Crystal record: BeCu2TiSe4 (I-42m)

This crystal was built from BeCu2GeSe4 (I-42m; itself a constructed crystal) by replacing Ge by Ti.

How was it computed?
Structure relaxed by r2SCAN in the program VASP. Also run on that structure: the hybrid HSE06 (VASP). Relaxed separately: PBEsol (VASP) and the machine-learned potential PET-OMAD-S.

Computing times, on virtual CPUs of a shared Intel Xeon server
Method | k-points | One run
r2SCAN (VASP) | 9×9×9 | not given
r2SCAN (GPAW) | 9×9×9 | 6.6 min on 8 CPUs
PBEsol (VASP) | 9×9×9 | not given
MS0 (VASP) | 9×9×9 | not given
HSE06 (VASP) | 5×5×5 | not given
PET-OMAD-S | n/a | under 1 s on 1 CPU
One run is the wall time to compute the 8-atom cell from scratch, at fixed geometry with those k-points, plus any analysis of its bands, orbitals and charges, which differs between methods.

Where are the atoms?
The crystal is tetragonal (I-42m). Its primitive cell in extended XYZ format, in Å:
8
Lattice="-2.751 2.751 5.423 2.751 -2.751 5.423 2.751 2.751 -5.423" pbc="T T T"
Be 0 0 0
Cu 2.751 0 2.712
Cu 0 2.751 2.712
Ti 0 0 5.423
Se -1.448 1.448 6.729
Se 1.448 1.448 4.117
Se 1.448 -1.448 6.729
Se 1.303 1.303 -1.306

Ti has 4 Se at 2.43 Å; Be has 4 Se at 2.26 Å; Cu has 4 Se at 2.40 Å.

What does the calculation predict?
Band gap (eV): r2SCAN gives 0.74, HSE06 gives 1.57, PBEsol gives 0.58
Formation energy (eV/atom): r2SCAN gives −0.720, PBEsol gives −0.566, PET-OMAD-S gives −0.573
Volume per atom (Å³): r2SCAN gives 20.52, PBEsol gives 20.03, PET-OMAD-S gives 19.99
Bulk modulus (GPa): PET-OMAD-S gives 74
Harmonic-mean electron mass (m_e): r2SCAN gives 1.905, PBEsol gives 1.682
Harmonic-mean hole mass (m_e): PBEsol gives 1.07

In r2SCAN the gap is indirect; the valence edge is mainly Cu d and Se p; the conduction edge is mainly Ti d.

What is known of its stability?
At 0 K, PET-OMAD-S finds no imaginary vibration in a supercell of 64 atoms.